Relaxed structures: Fm-3m ScS(100) on Pnma YScO3(100)

6 cells of ScS(100) on 2 of YScO3(100), with [001] along [001]; the film is strained by +4.1% and +1.0% in the plane and −0.6% along its normal. The learned potential PET-MAD placed the film on the substrate, for up to three pairs of terminations. DFT then relaxed up to 6 Å on each side of the interface, with the rest of the substrate held and the rest of the film rigid, and the same atoms of each slab alone.

The interface (84 O, 30 S, 58 Sc and 28 Y atoms), relaxed in r2SCAN+rVV10:
200
Lattice="5.4169 0 0 0 15.7767 0 0 0 44.8" pbc="T T F"
O 3.432 0.138 6.736
O 3.432 3.809 6.735
O 3.432 8.026 6.736
O 3.432 11.697 6.735
O 0.574 1.974 7.183
O 0.574 9.863 7.183
Y 2.796 5.918 7.409
Y 2.796 13.806 7.409
Sc 5.248 0.116 7.592
Sc 5.247 3.831 7.591
Sc 5.248 8.004 7.592
Sc 5.247 11.719 7.591
Y 2.654 1.975 7.747
O 4.911 5.918 7.746
Y 2.654 9.864 7.747
O 4.911 13.807 7.746
O 1.573 4.487 8.691
O 1.574 7.346 8.691
O 1.573 12.375 8.691
O 1.574 15.235 8.691
O 4.4 0.506 9.34
O 4.399 3.435 9.338
O 4.4 8.395 9.34
O 4.399 11.324 9.338
O 1.989 1.973 10.014
Y 0.148 5.917 10.007
O 1.989 9.861 10.014
Y 0.148 13.806 10.007
Sc 2.673 0.02 10.376
Sc 2.672 3.925 10.377
Sc 2.673 7.908 10.376
Sc 2.672 11.813 10.377
O 3.386 5.917 10.623
O 3.386 13.805 10.623
Y 5.303 1.973 10.767
Y 5.303 9.861 10.767
O 1.044 4.484 11.521
O 1.046 7.349 11.522
O 1.044 12.373 11.521
O 1.046 15.237 11.522
O 3.734 0.532 12.133
O 3.734 3.413 12.133
O 3.734 8.42 12.133
O 3.734 11.301 12.133
O 0.702 1.972 12.909
Y 2.606 5.916 12.871
O 0.702 9.86 12.909
Y 2.606 13.805 12.871
Sc 0 0 13.235
Sc 0 3.944 13.235
Sc 0 7.888 13.235
Sc 0 11.832 13.235
Y 2.811 1.972 13.598
O 4.715 5.916 13.56
Y 2.811 9.86 13.598
O 4.715 13.805 13.56
O 1.683 4.476 14.336
O 1.683 7.357 14.336
O 1.683 12.364 14.336
O 1.683 15.245 14.336
O 4.392 0.532 14.99
O 4.392 3.413 14.99
O 4.392 8.42 14.99
O 4.392 11.301 14.99
Y 0.102 5.916 15.728
Y 0.102 13.805 15.728
O 2.006 1.972 15.766
O 2.006 9.86 15.766
Sc 2.708 0 16.092
Sc 2.708 3.944 16.092
Sc 2.708 7.888 16.092
Sc 2.708 11.832 16.092
O 3.41 5.916 16.418
O 3.41 13.805 16.418
Y 5.314 1.972 16.456
Y 5.314 9.86 16.456
O 1.025 4.476 17.194
O 1.025 7.357 17.194
O 1.025 12.364 17.194
O 1.025 15.245 17.194
O 3.734 0.532 17.848
O 3.734 3.413 17.848
O 3.734 8.42 17.848
O 3.734 11.301 17.848
O 0.702 1.972 18.623
Y 2.606 5.916 18.585
O 0.702 9.86 18.623
Y 2.606 13.805 18.585
Sc 0 0 18.949
Sc 0 3.944 18.949
Sc 0 7.888 18.949
Sc 0 11.832 18.949
Y 2.811 1.972 19.313
O 4.715 5.916 19.275
Y 2.811 9.86 19.313
O 4.715 13.805 19.275
O 1.683 4.476 20.051
O 1.683 7.357 20.051
O 1.683 12.364 20.051
O 1.683 15.245 20.051
O 4.383 11.196 20.598
O 4.383 0.605 20.669
O 4.391 8.324 20.713
O 4.421 3.489 20.761
Y 0.083 5.888 21.449
O 2.025 2.021 21.512
O 2.041 9.823 21.527
Y 0.136 13.824 21.521
Sc 2.718 0.037 21.748
Sc 2.756 11.83 21.694
Sc 2.726 3.959 21.849
Sc 2.714 7.843 21.808
O 3.383 13.828 21.915
Y 5.306 9.804 22.125
Y 5.322 1.941 22.222
O 3.424 5.907 22.265
O 1.035 15.364 22.839
O 1.036 4.511 23.005
O 1.036 7.332 22.976
O 1.244 12.363 23
O 3.925 11.249 23.247
O 3.832 8.392 23.525
O 3.7 0.453 23.556
O 3.831 3.398 23.589
Y 2.71 13.821 24.085
O 0.593 9.937 24.329
O 0.623 1.909 24.378
Y 2.614 5.971 24.429
O 4.786 13.792 24.371
Sc 5.298 11.892 24.589
Sc 0.06 3.958 24.74
Sc 0.061 7.914 24.711
Y 2.739 9.895 24.717
Sc 0.011 15.642 24.72
Y 2.741 1.971 24.904
O 4.691 5.991 25.288
O 1.892 7.937 25.549
O 1.896 4.068 25.591
O 1.581 14.698 25.647
O 3.701 11.593 25.738
S 4.385 8.789 27.321
S 4.477 3.531 27.393
S 1.337 11.462 27.414
S 1.715 1.112 27.595
Sc 4.503 6.124 27.567
Sc 1.657 8.64 27.619
Sc 1.575 14.223 27.568
S 4.284 14.171 27.613
Sc 1.738 3.712 27.661
S 1.762 6.17 27.745
Sc 4.116 11.597 27.669
Sc 4.399 0.963 27.801
Sc 4.419 3.623 30.145
Sc 4.363 8.816 30.119
Sc 1.543 11.476 30.142
Sc 1.67 0.986 30.206
S 1.698 3.609 30.225
S 4.389 6.224 30.173
S 1.644 8.859 30.18
S 4.272 11.469 30.217
S 1.615 14.116 30.183
Sc 4.327 14.135 30.198
S 4.371 0.984 30.253
Sc 1.671 6.243 30.26
S 1.64 0.966 32.78
Sc 4.349 0.966 32.78
Sc 1.64 3.595 32.78
S 4.349 3.595 32.78
S 1.64 6.224 32.78
Sc 4.349 6.224 32.78
Sc 1.64 8.854 32.78
S 4.349 8.854 32.78
S 1.64 11.483 32.78
Sc 4.349 11.483 32.78
Sc 1.64 14.113 32.78
S 4.349 14.113 32.78
S 4.348 0.961 35.312
S 1.64 3.591 35.312
S 4.348 6.22 35.312
S 1.64 8.85 35.312
S 4.348 11.479 35.312
S 1.64 14.109 35.312
Sc 1.643 0.963 35.382
Sc 4.351 3.592 35.382
Sc 1.643 6.221 35.382
Sc 4.351 8.851 35.382
Sc 1.643 11.48 35.382
Sc 4.351 14.11 35.382
Sc 4.348 0.964 37.764
Sc 1.64 3.593 37.764
Sc 4.348 6.223 37.764
Sc 1.64 8.852 37.764
Sc 4.348 11.482 37.764
Sc 1.64 14.111 37.764
S 1.641 0.963 38.042
S 4.349 3.593 38.042
S 1.641 6.222 38.042
S 4.349 8.852 38.042
S 1.641 11.481 38.042
S 4.349 14.111 38.042

The strained slab of Fm-3m ScS(100) alone (30 S and 30 Sc atoms), relaxed in r2SCAN+rVV10:
60
Lattice="5.4169 0 0 0 15.7767 0 0 0 24" pbc="T T F"
S 1.646 0.913 6.694
S 4.355 3.542 6.694
S 1.647 6.172 6.694
S 4.355 8.802 6.693
S 1.647 11.431 6.694
S 4.355 14.06 6.694
Sc 4.354 0.913 7.012
Sc 1.646 3.543 7.012
Sc 4.356 6.173 7.012
Sc 1.645 8.801 7.012
Sc 4.356 11.431 7.012
Sc 1.646 14.06 7.012
Sc 1.647 0.912 9.36
Sc 4.356 3.542 9.36
Sc 1.646 6.172 9.36
Sc 4.357 8.8 9.36
Sc 1.646 11.43 9.36
Sc 4.356 14.061 9.36
S 4.356 0.913 9.466
S 1.648 3.542 9.466
S 4.355 6.171 9.466
S 1.648 8.801 9.466
S 4.355 11.431 9.466
S 1.648 14.06 9.466
S 1.648 0.915 12.004
Sc 4.356 0.915 12.004
Sc 1.648 3.545 12.004
S 4.356 3.545 12.004
S 1.648 6.174 12.004
Sc 4.356 6.174 12.004
Sc 1.648 8.804 12.004
S 4.356 8.804 12.004
S 1.648 11.433 12.004
Sc 4.356 11.433 12.004
Sc 1.648 14.062 12.004
S 4.356 14.062 12.004
S 4.356 0.911 14.536
S 1.648 3.541 14.536
S 4.356 6.17 14.536
S 1.648 8.8 14.536
S 4.356 11.429 14.536
S 1.648 14.058 14.536
Sc 1.651 0.912 14.606
Sc 4.359 3.542 14.606
Sc 1.651 6.171 14.606
Sc 4.359 8.801 14.606
Sc 1.651 11.43 14.606
Sc 4.359 14.06 14.606
Sc 4.356 0.913 16.988
Sc 1.648 3.543 16.988
Sc 4.356 6.172 16.988
Sc 1.648 8.802 16.988
Sc 4.356 11.431 16.988
Sc 1.648 14.061 16.988
S 1.649 0.913 17.266
S 4.357 3.542 17.266
S 1.649 6.172 17.266
S 4.357 8.801 17.266
S 1.649 11.431 17.266
S 4.357 14.06 17.266
